Relaxed structures: P-3m1 CaMg2Bi2(0001) on P213 ZrOS(100)

5 cells of CaMg2Bi2(0001) on 3 of ZrOS(100), with [1-100] along [011]; the film is strained by +2.3% and −1.6% in the plane and −0.1% along its normal. The learned potential PET-MAD placed the film on the substrate, for up to three pairs of terminations. DFT then relaxed up to 6 Å on each side of the interface, with the rest of the substrate held and the rest of the film rigid, and the same atoms of each slab alone.

The interface (30 Bi, 15 Ca, 30 Mg, 42 O, 42 S and 42 Zr atoms), relaxed in r2SCAN+rVV10:
201
Lattice="5.708 5.708 0 -11.416 5.708 0 0 0 56" pbc="T T F"
O -10.579 6.284 7.583
O -4.871 6.284 7.583
O 0.837 6.284 7.583
S -7.99 5.129 7.682
S -2.281 5.129 7.682
S 3.427 5.129 7.682
Zr -0.854 1.415 7.751
Zr -6.562 7.123 7.751
Zr -0.854 7.123 7.751
O -2.413 2.33 8.732
S -5.278 3.29 8.689
S 0.43 3.29 8.689
O -8.121 8.038 8.732
O -2.413 8.038 8.732
S -5.278 8.998 8.689
Zr -9.531 6.669 9.222
Zr -3.823 6.669 9.222
Zr 1.885 6.669 9.222
Zr -7.521 3.849 9.996
Zr -1.813 3.849 9.996
Zr -7.521 9.557 9.996
S -0.495 0.503 10.446
S -6.203 6.211 10.446
S -0.495 6.211 10.446
O -9.079 5.128 10.521
O -3.371 5.128 10.521
O 2.337 5.129 10.521
S -3.315 2.365 11.542
S -9.023 8.073 11.542
S -3.315 8.073 11.542
O -6.247 3.416 11.591
O -0.538 3.416 11.591
O -6.246 9.124 11.591
Zr -4.658 4.66 12.059
Zr 1.05 4.66 12.059
Zr -4.658 10.368 12.059
Zr -1.022 1.832 12.848
Zr -6.73 7.54 12.848
Zr -1.022 7.54 12.848
O 0.54 0.54 13.33
O -5.168 6.248 13.33
O 0.54 6.248 13.33
S -8.089 5.235 13.397
S -2.381 5.235 13.397
S 3.327 5.235 13.397
S -5.235 3.327 14.343
S 0.473 3.327 14.343
S -5.235 9.035 14.343
O -2.314 2.314 14.41
O -8.022 8.022 14.41
O -2.314 8.022 14.41
Zr -9.584 6.73 14.893
Zr -3.876 6.73 14.893
Zr 1.832 6.73 14.893
Zr -7.54 3.876 15.702
Zr -1.832 3.876 15.702
Zr 3.876 3.876 15.702
O -9.102 5.168 16.184
O -3.394 5.168 16.184
O 2.314 5.168 16.184
S -0.473 0.473 16.251
S -6.181 6.181 16.251
S -0.473 6.181 16.251
S -3.327 2.381 17.197
S 2.381 2.381 17.197
S -3.327 8.089 17.197
O -6.248 3.394 17.264
O -0.54 3.394 17.264
O -6.248 9.102 17.264
Zr -4.686 4.686 17.747
Zr 1.022 4.686 17.747
Zr -4.686 10.394 17.747
Zr -1.022 1.832 18.556
Zr -6.73 7.54 18.556
Zr -1.022 7.54 18.556
O 0.54 0.54 19.038
O -5.168 6.248 19.038
O 0.54 6.248 19.038
S -8.089 5.235 19.105
S -2.381 5.235 19.105
S 3.327 5.235 19.105
O -2.314 2.314 20.118
S -5.235 3.327 20.051
S 0.473 3.327 20.051
O -8.022 8.022 20.118
O -2.314 8.022 20.118
S -5.235 9.035 20.051
Zr -9.584 6.73 20.601
Zr -3.876 6.73 20.601
Zr 1.832 6.73 20.601
Zr -7.521 3.871 21.414
Zr -1.806 3.865 21.429
Zr 3.853 3.894 21.396
S -0.494 0.493 21.927
O -9.088 5.163 21.861
O -3.358 5.163 21.893
O 2.279 5.16 21.879
S -6.169 6.172 21.923
S -0.459 6.199 22.007
S -3.333 2.372 22.948
S 2.357 2.377 22.905
S -3.324 8.082 22.903
O -6.257 9.119 22.924
O -6.229 3.415 22.994
O -0.554 3.414 23.017
Zr -4.653 4.702 23.445
Zr -4.697 10.411 23.395
Zr 1.019 4.699 23.5
Zr -6.718 7.55 24.198
Zr -1.07 1.822 24.306
Zr -1.017 7.574 24.294
O 0.456 0.515 24.714
S -8.084 5.228 24.749
O -5.22 6.253 24.729
S 3.228 5.232 24.782
S -2.409 5.269 24.917
O 0.394 6.175 24.984
S -5.035 3.411 25.735
S -5.123 9.137 25.653
S 0.574 3.284 25.764
O -7.835 7.95 25.843
O -2.218 8.089 25.829
Zr -9.481 6.863 26.016
O -2.038 1.979 26.115
Zr -3.883 6.998 26.088
Zr 1.867 6.861 26.314
Mg -7.267 9.572 26.749
Mg -7.372 3.985 26.886
Mg -0.811 5.029 26.889
Mg -1.083 1.447 27.877
Mg -4.378 4.124 28.194
Bi -5.242 6.848 28.626
Bi 2.562 5.077 28.681
Bi -9.859 5.879 28.654
Bi -0.449 7.626 28.692
Bi -1.748 3.787 29.217
Ca -6.026 9.7 30.514
Ca 0.958 2.922 30.634
Ca -7.14 5.106 30.556
Ca -2.606 6.375 30.699
Ca 2.055 7.445 30.779
Bi -7.856 7.805 32.435
Bi -3.33 8.986 32.447
Bi -0.987 0.949 32.469
Bi -4.485 4.406 32.488
Bi 0.12 5.532 32.529
Mg -1.809 3.608 33.474
Mg 2.758 4.75 33.474
Mg -9.8 5.891 33.474
Mg -5.234 7.033 33.474
Mg -0.667 8.175 33.474
Mg -1.009 0.974 35.444
Mg -4.434 4.399 35.444
Mg 0.133 5.541 35.444
Mg -7.859 7.824 35.444
Mg -3.292 8.965 35.444
Bi -1.792 3.619 36.434
Bi 2.774 4.761 36.434
Bi -9.784 5.902 36.434
Bi -5.217 7.044 36.434
Bi -0.651 8.185 36.434
Ca 0.875 2.863 38.281
Ca -7.117 5.146 38.281
Ca -2.55 6.287 38.281
Ca 2.016 7.429 38.281
Ca -5.975 9.712 38.281
Bi -1.026 0.964 40.126
Bi -4.451 4.389 40.126
Bi 0.116 5.53 40.126
Bi -7.875 7.814 40.126
Bi -3.309 8.955 40.126
Mg -1.809 3.608 41.115
Mg 2.758 4.75 41.115
Mg -9.8 5.891 41.115
Mg -5.234 7.033 41.115
Mg -0.667 8.175 41.115
Mg -1.009 0.974 43.085
Mg -4.434 4.399 43.085
Mg 0.133 5.541 43.085
Mg -7.859 7.824 43.085
Mg -3.292 8.965 43.085
Bi -1.792 3.619 44.075
Bi 2.774 4.761 44.075
Bi -9.784 5.902 44.075
Bi -5.217 7.044 44.075
Bi -0.651 8.185 44.075
Ca 0.869 2.851 45.935
Ca -7.122 5.134 45.935
Ca -2.556 6.276 45.935
Ca 2.011 7.417 45.935
Ca -5.981 9.701 45.935
Bi -1.024 0.962 47.903
Bi -4.449 4.387 47.903
Bi 0.117 5.528 47.903
Bi -7.874 7.812 47.903
Bi -3.308 8.953 47.903
Mg -1.813 3.603 48.505
Mg 2.753 4.745 48.505
Mg -9.805 5.887 48.505
Mg -5.238 7.028 48.505
Mg -0.672 8.17 48.505

The strained slab of P-3m1 CaMg2Bi2(0001) alone (30 Bi, 15 Ca and 30 Mg atoms), relaxed in r2SCAN+rVV10:
75
Lattice="5.708 5.708 0 -11.416 5.708 0 0 0 33.6" pbc="T T F"
Mg -0.957 1.041 6.555
Mg -4.383 4.466 6.555
Mg 0.184 5.607 6.555
Mg -7.808 7.891 6.555
Mg -3.241 9.032 6.557
Bi -1.745 3.679 7.181
Bi 2.822 4.82 7.183
Bi -9.735 5.962 7.183
Bi -5.169 7.103 7.183
Bi -0.602 8.245 7.183
Ca 0.936 2.93 9.159
Ca -7.055 5.214 9.159
Ca -2.488 6.355 9.16
Ca 2.077 7.497 9.159
Ca -5.914 9.78 9.16
Bi -0.974 1.023 10.994
Bi -4.399 4.448 10.994
Bi 0.168 5.589 10.994
Bi -7.824 7.873 10.994
Bi -3.258 9.014 10.994
Mg -1.76 3.662 11.992
Mg 2.806 4.804 11.992
Mg -9.752 5.945 11.992
Mg -5.185 7.087 11.992
Mg -0.619 8.229 11.992
Mg -0.961 1.028 13.963
Mg -4.385 4.453 13.963
Mg 0.181 5.595 13.963
Mg -7.81 7.878 13.963
Mg -3.244 9.019 13.963
Bi -1.744 3.673 14.952
Bi 2.822 4.815 14.952
Bi -9.735 5.956 14.952
Bi -5.169 7.098 14.952
Bi -0.602 8.239 14.952
Ca 0.923 2.917 16.799
Ca -7.068 5.2 16.799
Ca -2.502 6.341 16.799
Ca 2.065 7.483 16.799
Ca -5.927 9.766 16.799
Bi -0.978 1.018 18.644
Bi -4.402 4.443 18.644
Bi 0.164 5.585 18.644
Bi -7.827 7.868 18.644
Bi -3.261 9.009 18.644
Mg -1.76 3.662 19.634
Mg 2.806 4.804 19.634
Mg -9.752 5.945 19.634
Mg -5.185 7.087 19.634
Mg -0.619 8.229 19.634
Mg -0.961 1.028 21.604
Mg -4.385 4.453 21.604
Mg 0.181 5.595 21.604
Mg -7.81 7.878 21.604
Mg -3.244 9.019 21.604
Bi -1.744 3.673 22.593
Bi 2.822 4.815 22.593
Bi -9.735 5.956 22.593
Bi -5.169 7.098 22.593
Bi -0.602 8.239 22.593
Ca 0.917 2.905 24.454
Ca -7.074 5.188 24.454
Ca -2.507 6.33 24.454
Ca 2.059 7.471 24.454
Ca -5.932 9.755 24.454
Bi -0.976 1.016 26.422
Bi -4.401 4.441 26.422
Bi 0.165 5.582 26.422
Bi -7.826 7.866 26.422
Bi -3.259 9.007 26.422
Mg -1.765 3.657 27.023
Mg 2.801 4.799 27.023
Mg -9.756 5.941 27.023
Mg -5.19 7.082 27.023
Mg -0.623 8.224 27.023

The interface (30 Bi, 15 Ca, 30 Mg, 42 O, 42 S and 42 Zr atoms), relaxed in r2SCAN+rVV10:
201
Lattice="5.708 5.708 0 -11.416 5.708 0 0 0 56" pbc="T T F"
S -3.13 2.355 7.279
S -8.838 8.063 7.279
S -3.13 8.063 7.279
O -6.004 3.293 7.436
O -0.296 3.293 7.436
O -6.004 9.001 7.436
Zr -4.519 4.28 8.121
Zr 1.189 4.28 8.121
Zr -4.519 9.988 8.121
Zr -1.046 1.896 8.669
Zr -6.754 7.604 8.669
Zr -1.046 7.604 8.669
O -10.868 6.179 8.941
O -5.16 6.179 8.941
O 0.548 6.179 8.941
S -7.983 5.222 9.192
S -2.275 5.222 9.192
S 3.433 5.222 9.192
O -2.269 2.306 10.29
S -5.197 3.268 10.28
S 0.511 3.268 10.28
O -7.977 8.014 10.29
O -2.269 8.014 10.29
S -5.197 8.976 10.28
Zr -9.587 6.698 10.575
Zr -3.879 6.698 10.575
Zr 1.829 6.698 10.575
Zr -7.567 3.899 11.552
Zr -1.859 3.899 11.552
Zr 3.849 3.899 11.552
S -0.448 0.463 12.03
O -9.117 5.192 11.956
O -3.409 5.192 11.956
O 2.299 5.193 11.956
S -6.156 6.171 12.03
S -0.448 6.171 12.03
S -3.327 2.381 12.998
S 2.381 2.381 12.998
S -3.327 8.089 12.998
O -6.248 3.394 13.066
O -0.54 3.394 13.066
O -6.248 9.102 13.066
Zr -4.686 4.686 13.548
Zr 1.022 4.686 13.548
Zr -4.686 10.394 13.548
Zr -1.022 1.832 14.357
Zr -6.73 7.54 14.357
Zr -1.022 7.54 14.357
O 0.54 0.54 14.839
O -5.168 6.248 14.839
O 0.54 6.248 14.839
S -8.089 5.235 14.907
S -2.381 5.235 14.907
S 3.327 5.235 14.907
O -2.314 2.314 15.92
S -5.235 3.327 15.852
S 0.473 3.327 15.852
O -8.022 8.022 15.92
O -2.314 8.022 15.92
S -5.235 9.035 15.852
Zr -9.584 6.73 16.402
Zr -3.876 6.73 16.402
Zr 1.832 6.73 16.402
Zr -7.54 3.876 17.211
Zr -1.832 3.876 17.211
Zr 3.876 3.876 17.211
O -9.102 5.168 17.693
O -3.394 5.168 17.693
O 2.314 5.168 17.693
S -0.473 0.473 17.761
S -6.181 6.181 17.761
S -0.473 6.181 17.761
S -3.327 2.381 18.706
S 2.381 2.381 18.706
S -3.327 8.089 18.706
O -6.248 3.394 18.774
O -0.54 3.394 18.774
O -6.248 9.102 18.774
Zr -4.686 4.686 19.256
Zr 1.022 4.686 19.256
Zr -4.686 10.394 19.256
Zr -1.022 1.832 20.065
Zr -6.73 7.54 20.065
Zr -1.022 7.54 20.065
O 0.54 0.54 20.547
O -5.168 6.248 20.547
O 0.54 6.248 20.547
S -8.089 5.235 20.615
S -2.381 5.235 20.615
S 3.327 5.235 20.615
O -2.31 2.354 21.628
S -5.276 3.317 21.602
S 0.489 3.322 21.563
S -5.241 9.027 21.578
O -8.002 8.032 21.676
O -2.32 8.035 21.67
Zr -9.586 6.733 22.099
Zr -3.866 6.735 22.071
Zr 1.855 6.738 22.061
Zr -7.646 3.834 23.038
Zr -1.737 3.858 22.981
Zr -7.47 9.582 22.994
O -3.403 5.105 23.232
S -0.534 0.532 23.336
O 2.336 5.144 23.329
O -9.216 5.163 23.394
S -6.223 6.105 23.37
S -0.459 6.141 23.366
S -3.365 2.321 24.389
S -3.466 8.016 24.483
S -8.931 8.118 24.533
O -0.428 3.388 24.601
O -6.343 3.29 24.663
Zr -4.665 4.551 24.732
O -6.2 9.161 24.746
Zr 1.102 4.761 24.917
Zr -4.891 10.771 25.011
Zr -6.563 7.251 25.65
Zr -1.258 7.242 25.705
Zr -1.367 2.142 26.037
S -2.4 4.924 26.037
O 0.389 6.227 26.145
O 0.279 1.017 26.168
S -8.309 5.399 26.183
O -5.196 5.865 26.159
S 3.288 5.486 26.276
Mg -9.716 7.101 27.467
Mg -3.985 5.737 27.808
Mg 1.343 6.445 27.842
Mg 3.996 3.996 28.13
Mg -8.155 4.536 28.463
Bi -1.682 7.53 28.716
Bi -2.809 2.919 28.768
Bi 1.239 3.818 28.925
Bi -6.509 6.938 28.94
Bi -5.139 10.866 29.286
Ca -5.427 3.625 30.701
Ca -1.105 4.889 30.76
Ca 3.566 6.092 30.89
Ca -4.342 8.277 30.888
Ca -9.053 7.23 30.961
Bi -0.258 2.258 32.72
Bi -8.169 4.512 32.661
Bi -3.673 5.635 32.656
Bi 0.891 6.782 32.658
Bi -7.078 9.096 32.712
Mg -2.873 3.02 33.679
Mg 1.694 4.162 33.679
Mg -6.297 6.445 33.679
Mg -1.731 7.586 33.679
Mg -5.156 11.011 33.679
Mg -0.238 2.22 35.649
Mg -8.23 4.503 35.649
Mg -3.663 5.645 35.649
Mg 0.903 6.787 35.649
Mg -7.088 9.07 35.649
Bi -2.883 3.004 36.639
Bi 1.683 4.145 36.639
Bi -6.308 6.428 36.639
Bi -1.742 7.57 36.639
Bi -5.167 10.995 36.639
Ca -5.552 3.761 38.485
Ca -0.985 4.903 38.485
Ca 3.581 6.045 38.485
Ca -8.977 7.186 38.485
Ca -4.41 8.328 38.485
Bi -0.228 2.237 40.331
Bi -8.22 4.52 40.331
Bi -3.653 5.662 40.331
Bi 0.913 6.804 40.331
Bi -7.078 9.087 40.331
Mg -2.873 3.02 41.32
Mg 1.694 4.162 41.32
Mg -6.297 6.445 41.32
Mg -1.731 7.586 41.32
Mg -5.156 11.011 41.32
Mg -0.238 2.22 43.29
Mg -8.23 4.503 43.29
Mg -3.663 5.645 43.29
Mg 0.903 6.787 43.29
Mg -7.088 9.07 43.29
Bi -2.883 3.004 44.28
Bi 1.683 4.145 44.28
Bi -6.308 6.428 44.28
Bi -1.742 7.57 44.28
Bi -5.167 10.995 44.28
Ca -5.54 3.767 46.14
Ca -0.974 4.909 46.14
Ca 3.593 6.05 46.14
Ca -8.965 7.192 46.14
Ca -4.399 8.334 46.14
Bi -0.226 2.236 48.108
Bi -8.218 4.519 48.108
Bi -3.651 5.661 48.108
Bi 0.915 6.802 48.108
Bi -7.076 9.085 48.108
Mg -2.868 3.025 48.71
Mg 1.699 4.166 48.71
Mg -6.293 6.449 48.71
Mg -1.726 7.591 48.71
Mg -5.151 11.016 48.71

The interface (30 Bi, 15 Ca, 30 Mg, 42 O, 42 S and 42 Zr atoms), relaxed in r2SCAN+rVV10:
201
Lattice="5.708 5.708 0 -11.416 5.708 0 0 0 56" pbc="T T F"
S -0.158 0.614 6.787
S -5.866 6.322 6.787
S -0.158 6.322 6.787
O -6.12 3.346 7.805
O -0.412 3.346 7.805
O -6.12 9.054 7.805
Zr -4.941 4.808 8.338
Zr 0.767 4.808 8.338
Zr -4.941 10.515 8.338
Zr -0.911 1.88 8.965
Zr -6.619 7.588 8.965
Zr -0.911 7.588 8.965
S -8.188 5.301 9.319
S -2.48 5.301 9.319
S 3.228 5.301 9.319
O 0.475 0.588 9.695
O -5.233 6.296 9.695
O 0.475 6.296 9.695
O -2.372 2.386 10.437
O -8.08 8.094 10.437
O -2.372 8.094 10.437
S -5.245 3.357 10.599
S 0.463 3.357 10.599
S -5.245 9.065 10.599
Zr -9.537 6.763 11.091
Zr -3.829 6.763 11.091
Zr 1.879 6.763 11.091
Zr -7.532 3.859 11.831
Zr -1.824 3.859 11.831
Zr -7.532 9.567 11.831
O -9.086 5.158 12.315
O -3.378 5.158 12.315
O 2.33 5.158 12.315
S -0.499 0.477 12.431
S -6.207 6.185 12.431
S -0.499 6.185 12.431
S -3.327 2.381 13.348
S 2.381 2.381 13.348
S -3.327 8.089 13.348
O -6.248 3.394 13.415
O -0.54 3.394 13.415
O -6.248 9.102 13.415
Zr -4.686 4.686 13.897
Zr 1.022 4.686 13.897
Zr -4.686 10.394 13.897
Zr -1.022 1.832 14.706
Zr -6.73 7.54 14.706
Zr -1.022 7.54 14.706
O 0.54 0.54 15.189
O -5.168 6.248 15.189
O 0.54 6.248 15.189
S -8.089 5.235 15.256
S -2.381 5.235 15.256
S 3.327 5.235 15.256
S -5.235 3.327 16.202
S 0.473 3.327 16.202
S -5.235 9.035 16.202
O -2.314 2.314 16.269
O -8.022 8.022 16.269
O -2.314 8.022 16.269
Zr -9.584 6.73 16.751
Zr -3.876 6.73 16.751
Zr 1.832 6.73 16.751
Zr -7.54 3.876 17.561
Zr -1.832 3.876 17.561
Zr 3.876 3.876 17.561
O -9.102 5.168 18.043
O -3.394 5.168 18.043
O 2.314 5.168 18.043
S -0.473 0.473 18.11
S -6.181 6.181 18.11
S -0.473 6.181 18.11
S -3.327 2.381 19.056
S 2.381 2.381 19.056
O -6.248 3.394 19.123
O -0.54 3.394 19.123
S -3.327 8.089 19.056
O -6.248 9.102 19.123
Zr -4.686 4.686 19.605
Zr 1.022 4.686 19.605
Zr -4.686 10.394 19.605
Zr -1.022 1.832 20.414
Zr -6.73 7.54 20.414
Zr -1.022 7.54 20.414
O 0.54 0.54 20.897
O -5.168 6.248 20.897
O 0.54 6.248 20.897
S -8.089 5.235 20.964
S -2.381 5.235 20.964
S 3.327 5.235 20.964
S -5.234 3.321 21.946
S 0.474 3.337 21.913
O -8.06 7.998 21.927
S -5.232 9.045 21.903
O -2.341 2.307 21.955
O -2.304 8.01 22.007
Zr -9.576 6.673 22.457
Zr 1.824 6.717 22.479
Zr -3.89 6.764 22.495
Zr -1.933 3.893 23.216
Zr 3.81 3.864 23.156
Zr -7.506 3.81 23.374
S -0.496 0.455 23.712
O -9.033 5.155 23.798
O -3.402 5.23 23.831
O 2.366 5.173 23.755
S -6.256 6.229 23.803
S -0.451 6.204 23.922
O -0.679 3.289 24.668
O -6.396 9.112 24.691
S -3.321 2.363 24.792
S -9.06 8.017 24.777
S -3.342 8.074 24.836
O -6.225 3.45 24.999
Zr 0.957 4.432 25.111
Zr -4.798 10.252 25.137
Zr -4.795 4.849 25.348
Zr -0.839 1.703 26.057
Zr -6.774 7.663 26.147
Zr 0.19 7.473 26.212
O 1.445 5.888 26.417
O -10.772 6.127 26.438
O -5.492 6.223 26.73
S 0.202 3.425 27.373
S -5.342 9.204 27.367
S -4.476 3.546 27.511
Mg 1.961 5.11 28.243
Mg -10.279 5.938 28.395
Mg -4.995 7.054 28.604
Mg -2.266 3.975 28.776
Mg -6.632 3.403 29.038
Bi -8.198 8.006 28.967
Bi -1.622 1.139 29.201
Bi -0.574 6.294 29.176
Bi -3.537 9.381 29.999
Bi -4.649 4.846 30.398
Ca 0.582 3.095 31.238
Ca -6.367 10.039 31.287
Ca 1.709 7.656 31.429
Ca -7.487 5.776 31.492
Ca -2.677 6.824 31.621
Bi -2.009 4.001 33.25
Bi 2.493 5.12 33.214
Bi -10.1 6.327 33.262
Bi -5.486 7.499 33.314
Bi -0.869 8.635 33.365
Mg -1.264 1.4 34.28
Mg -4.689 4.825 34.28
Mg -0.123 5.966 34.28
Mg -8.114 8.249 34.28
Mg -3.548 9.391 34.28
Mg -2.055 4.025 36.25
Mg 2.511 5.166 36.25
Mg -10.046 6.308 36.25
Mg -5.48 7.45 36.25
Mg -0.913 8.591 36.25
Bi -1.275 1.383 37.24
Bi -4.7 4.808 37.24
Bi -0.134 5.95 37.24
Bi -8.125 8.233 37.24
Bi -3.559 9.375 37.24
Ca -3.944 2.141 39.087
Ca 0.623 3.283 39.087
Ca -7.368 5.566 39.087
Ca -2.802 6.708 39.087
Ca -6.227 10.133 39.087
Bi -2.045 4.042 40.932
Bi 2.521 5.183 40.932
Bi -10.036 6.325 40.932
Bi -5.47 7.467 40.932
Bi -0.903 8.608 40.932
Mg -1.264 1.4 41.921
Mg -4.689 4.825 41.921
Mg -0.123 5.966 41.921
Mg -8.114 8.249 41.921
Mg -3.548 9.391 41.921
Mg -2.055 4.025 43.891
Mg 2.511 5.166 43.891
Mg -10.046 6.308 43.891
Mg -5.48 7.45 43.891
Mg -0.913 8.591 43.891
Bi -1.275 1.383 44.881
Bi -4.7 4.808 44.881
Bi -0.134 5.95 44.881
Bi -8.125 8.233 44.881
Bi -3.559 9.375 44.881
Ca -3.932 2.147 46.741
Ca 0.635 3.289 46.741
Ca -7.357 5.572 46.741
Ca -2.79 6.713 46.741
Ca -6.215 10.138 46.741
Bi -2.043 4.04 48.709
Bi 2.524 5.182 48.709
Bi -10.034 6.324 48.709
Bi -5.468 7.465 48.709
Bi -0.901 8.607 48.709
Mg -1.26 1.405 49.311
Mg -4.684 4.829 49.311
Mg -0.118 5.971 49.311
Mg -8.109 8.254 49.311
Mg -3.543 9.396 49.311
